Relaxed structures from a DFT study of interstitial O in amorphous In-Ga-Zn oxide (In:Ga:Zn = 3:2:1)

They can include metastable forms and reference structures, such as a clean host or a free molecule. Learned potentials proposed many of the starting structures, and made any amorphous part.

A periodic cell (Ga24In36O103Zn12, charge -2), relaxed in r2SCAN:
175
Lattice="13.0278 0 0 0 13.0278 0 0 0 13.0278" pbc="T T T"
Ga 2.748 5.637 0.08
O 7.715 5.65 0.171
O 8.728 10.101 0.229
In 6.1 11.145 0.16
In 3.63 0.857 0.334
O 7.064 2.752 0.334
O 9.002 0.937 0.508
O 4.453 6.118 0.654
O 9.679 7.682 0.653
Ga 10.518 9.572 0.703
O 3.878 3.048 0.82
In 12.737 5.106 0.843
O 11.215 11.315 0.755
Ga 2.796 10.601 1.118
O 1.114 9.9 1.247
O 5.79 12.955 1.178
In 7.706 8.422 1.294
In 10.508 2.32 1.388
O 1.755 4.889 1.372
Zn 7.674 4.5 1.732
O 0.544 12.694 1.689
O 3.552 8.649 1.78
In 7.475 1.238 1.911
O 6.428 10.09 1.904
O 11.557 3.951 2.005
Ga 2.589 3.36 2.11
O 0.996 2.476 2.258
O 3.17 0.785 2.351
O 12.306 6.554 2.352
O 11.252 9.239 2.422
In 12.652 10.931 2.353
O 8.696 2.944 2.465
Ga 4.944 6.097 2.462
O 3.84 11.105 2.57
O 5.952 4.604 2.659
In 10.337 7.176 2.657
Ga 1.392 0.783 2.831
O 6.034 7.591 2.842
Ga 4.972 9.383 2.766
O 8.797 5.74 2.893
O 11.341 1.432 3.097
O 8.701 8.595 3.226
In 4.863 12.886 3.186
Zn 2.714 7.825 3.418
O 6.118 1.547 3.531
O 8.514 0.074 3.586
In 12.534 3.066 3.684
O 3.569 6.108 3.655
O 3.351 3.216 3.773
O 11.282 11.681 3.79
Ga 10.277 0.458 4.232
In 9.219 4.083 4.202
O 1.001 10.942 4.206
In 5.39 3.392 4.265
O 0.753 4.559 4.412
In 12.713 6.379 4.406
In 7.474 7.376 4.382
O 1.143 7.862 4.435
O 4.069 9.175 4.366
Zn 2.903 11.053 4.391
In 10.576 9.767 4.479
Zn 7.733 11.561 4.46
O 0.737 0.938 4.551
O 11.198 4.514 4.727
O 5.872 11.678 4.729
O 10.908 7.651 4.821
Zn 7.724 1.558 4.967
O 3.608 12.872 4.993
In 2.657 4.725 5.069
O 9.541 2.154 5.193
O 7.271 3.709 5.164
O 8.62 6.044 5.506
O 9.006 10.671 5.499
In 12.689 12.157 5.461
In 1.039 9.322 5.835
O 10.945 0.085 5.905
O 6.887 8.844 5.95
In 2.15 1.068 6.059
O 4.432 3.947 6.146
O 12.146 10.157 6.076
In 4.905 9.67 6.168
Ga 5.165 12.875 6.199
O 6.078 6.292 6.317
O 6.524 1.035 6.353
O 2.818 10.311 6.444
Ga 11.591 4.461 6.53
Ga 7.396 5.024 6.483
O 2.473 6.086 6.615
O 12.503 6.094 6.618
In 10.094 6.979 6.744
O 12.172 2.823 7.005
Zn 10.596 1.548 7.058
O 1.909 2.874 7.102
Zn 4.33 5.963 7.08
O 1.029 12.611 7.12
O 3.831 0.734 7.39
In 8.486 10.115 7.404
O 5.14 11.39 7.389
O 10.118 4.995 7.457
Ga 6.616 7.766 7.504
Ga 1.033 6.449 7.71
O 4.716 8.003 7.679
O 0.644 8.354 7.688
O 10.123 8.833 7.663
Zn 7.211 2.001 7.838
In 3.886 2.93 7.92
Zn 11.888 9.489 7.924
O 7.424 4.1 8.036
O 8.195 6.938 8.003
In 3.01 11.749 7.981
O 9.058 1.859 8.292
Ga 0.441 3.093 8.286
O 7.972 11.832 8.542
O 11.292 0.356 8.659
O 6.983 9.272 8.662
O 0.761 4.875 8.868
O 4.363 4.956 8.865
O 5.687 2.28 9.055
In 9.342 3.922 9.118
O 2.355 7.132 9.228
In 0.083 12.744 9.172
Ga 3.888 8.289 9.294
In 9.44 0.002 9.401
O 12.487 10.564 9.379
In 6.08 11.077 9.352
O 3.887 10.07 9.503
O 11.302 3.728 9.692
Zn 0.897 8.532 9.688
O 2.01 12.268 9.675
O 0.347 1.955 9.776
O 3.176 2.308 9.814
In 6.256 4.31 9.793
Ga 8.44 7.147 9.806
O 12.38 7.371 9.88
Ga 4.623 1.223 10.178
Ga 3.353 5.816 10.162
O 4.712 12.442 10.209
O 6.893 6.333 10.341
In 12.338 5.385 10.437
O 9.723 5.922 10.403
O 7.956 3.384 10.642
O 9.187 8.576 10.705
O 4.368 7.294 10.809
O 9.81 11.493 10.928
O 9.737 1.258 11.091
In 1.732 2.921 11.146
Zn 10.995 7.877 11.106
In 2.995 11.169 11.107
In 11.596 2.411 11.224
O 1.334 9.684 11.227
Ga 12.639 10.528 11.21
O 6.898 10.863 11.316
Ga 8.613 10.177 11.396
O 2.618 4.813 11.461
O 12.756 12.325 11.519
O 5.398 4.648 11.689
O 4.977 1.59 11.937
O 0.01 3.927 11.918
Ga 8.526 2.431 12.115
Ga 6.344 6.254 12.117
O 11.861 9.196 12.3
O 11.677 6.198 12.37
In 9.646 5.66 12.528
In 10.411 12.703 12.54
O 1.761 1.497 12.588
O 9.987 3.528 12.63
O 2.112 7.308 12.671
O 4.184 10.225 12.702
Ga 5.376 3.207 12.8
O 6.285 7.989 12.805
In 4.143 8.124 12.808
Zn 0.738 8.58 12.933
Ga 0.496 0.226 12.964
O 11.858 1.259 12.975
O 2.516 12.092 12.953

A periodic cell (Ga24In36O103Zn12, charge -2), relaxed in HSE06:
175
Lattice="13.0278 0 0 0 13.0278 0 0 0 13.0278" pbc="T T T"
Ga 2.75 5.632 0.069
O 7.77 5.584 0.161
O 8.761 10.092 0.225
In 6.031 11.166 0.153
In 3.609 0.854 0.331
O 7.072 2.696 0.29
O 9.044 0.934 0.564
O 4.445 6.102 0.666
O 9.683 7.672 0.665
Ga 10.546 9.551 0.677
O 11.259 11.292 0.719
O 3.895 3.028 0.81
In 12.76 5.102 0.892
Ga 2.799 10.582 1.097
O 1.113 9.893 1.22
O 5.798 12.959 1.178
In 7.721 8.463 1.278
In 10.501 2.33 1.406
O 1.768 4.875 1.362
O 0.561 12.687 1.678
Zn 7.683 4.531 1.77
O 3.556 8.648 1.773
In 7.482 1.237 1.902
O 6.406 10.082 1.857
O 11.576 3.934 2.012
Ga 2.605 3.344 2.091
O 3.171 0.793 2.346
O 1.009 2.478 2.28
In 12.66 10.922 2.338
O 12.287 6.529 2.41
O 11.253 9.239 2.413
O 8.683 2.952 2.47
Ga 4.934 6.109 2.471
O 3.847 11.112 2.533
O 5.956 4.631 2.683
In 10.338 7.194 2.672
Ga 1.394 0.778 2.828
Ga 4.97 9.384 2.758
O 8.82 5.744 2.933
O 6.018 7.601 2.853
O 11.344 1.452 3.113
O 8.692 8.597 3.194
In 4.864 12.891 3.17
Zn 2.706 7.844 3.421
O 6.117 1.556 3.507
O 8.522 0.071 3.599
In 12.541 3.081 3.684
O 3.368 3.256 3.746
O 3.564 6.132 3.663
O 11.298 11.663 3.78
Ga 10.275 0.48 4.237
In 9.218 4.068 4.213
O 1.01 10.928 4.195
In 5.389 3.388 4.255
In 7.485 7.386 4.349
In 12.706 6.387 4.441
O 4.054 9.221 4.357
Zn 2.913 11.056 4.372
O 0.759 0.912 4.55
O 0.74 4.559 4.45
O 1.141 7.857 4.459
In 10.599 9.776 4.495
Zn 7.75 11.549 4.476
O 11.184 4.495 4.745
O 5.884 11.71 4.693
O 10.881 7.662 4.835
Zn 7.711 1.544 4.948
In 2.661 4.741 5.044
O 3.609 12.871 4.979
O 9.529 2.143 5.199
O 7.266 3.704 5.153
In 12.705 12.148 5.438
O 8.574 6.066 5.524
O 8.991 10.61 5.519
In 1.052 9.326 5.839
O 10.965 0.071 5.883
O 6.822 8.791 5.886
In 2.145 1.041 6.069
O 4.405 3.91 6.132
O 12.168 10.158 6.067
In 4.878 9.64 6.183
Ga 5.163 12.858 6.173
O 6.522 1.013 6.345
O 6.042 6.248 6.386
Ga 11.578 4.476 6.543
Ga 7.366 5.008 6.472
O 2.812 10.308 6.459
O 2.449 6.047 6.627
O 12.486 6.1 6.622
In 10.049 6.987 6.748
Zn 10.616 1.509 7.059
O 1.899 2.831 7.119
O 12.134 2.849 7.065
Zn 4.294 5.951 7.115
O 1.018 12.601 7.114
O 3.83 0.722 7.375
O 5.134 11.378 7.363
O 10.102 5.011 7.467
Ga 6.609 7.76 7.465
In 8.531 10.125 7.457
Ga 1.015 6.44 7.718
O 4.705 8.002 7.68
O 0.659 8.35 7.685
O 10.146 8.833 7.658
Zn 7.182 1.98 7.832
In 3.876 2.918 7.914
Zn 11.917 9.487 7.914
O 7.424 4.081 8.021
O 8.188 6.979 8.027
In 3.021 11.75 7.978
O 9.042 1.823 8.28
Ga 0.45 3.092 8.292
O 6.945 9.309 8.579
O 8.002 11.822 8.59
O 11.281 0.332 8.658
O 0.732 4.874 8.873
O 4.364 4.933 8.883
In 9.341 3.836 9.047
O 5.677 2.288 9.063
O 2.373 7.121 9.228
In 0.074 12.736 9.168
Ga 3.899 8.284 9.3
In 6.079 11.085 9.336
In 9.448 0.022 9.442
O 12.449 10.581 9.384
O 3.888 10.062 9.506
Zn 0.923 8.515 9.69
O 1.996 12.238 9.653
O 0.311 1.967 9.782
O 3.157 2.289 9.798
O 11.228 3.804 9.788
In 6.27 4.323 9.78
Ga 8.417 7.204 9.827
O 12.423 7.357 9.888
Ga 4.609 1.216 10.163
Ga 3.365 5.813 10.172
O 4.698 12.439 10.155
O 6.914 6.324 10.36
In 12.363 5.4 10.492
O 9.799 6.162 10.517
O 7.995 3.451 10.619
O 9.133 8.724 10.59
O 4.376 7.289 10.807
Zn 10.932 7.922 10.959
O 9.784 11.569 10.979
O 9.726 1.303 11.114
In 1.729 2.904 11.138
In 2.981 11.156 11.09
O 1.321 9.69 11.215
Ga 12.627 10.531 11.208
In 11.589 2.447 11.258
O 6.864 10.894 11.332
Ga 8.589 10.248 11.41
O 2.638 4.793 11.459
O 12.777 12.324 11.513
O 5.434 4.624 11.692
O 4.946 1.562 11.925
O 0.037 3.908 11.915
Ga 8.543 2.495 12.102
Ga 6.399 6.206 12.139
O 11.83 9.17 12.242
O 11.756 6.167 12.441
O 1.754 1.486 12.582
In 9.713 5.702 12.57
In 10.409 12.721 12.588
O 9.998 3.552 12.664
O 2.135 7.305 12.665
O 4.173 10.187 12.676
Ga 5.383 3.169 12.778
O 6.308 7.931 12.829
In 4.172 8.095 12.814
Zn 0.737 8.571 12.896
O 2.561 12.079 12.934
Ga 0.477 0.232 12.96
O 11.852 1.261 12.978
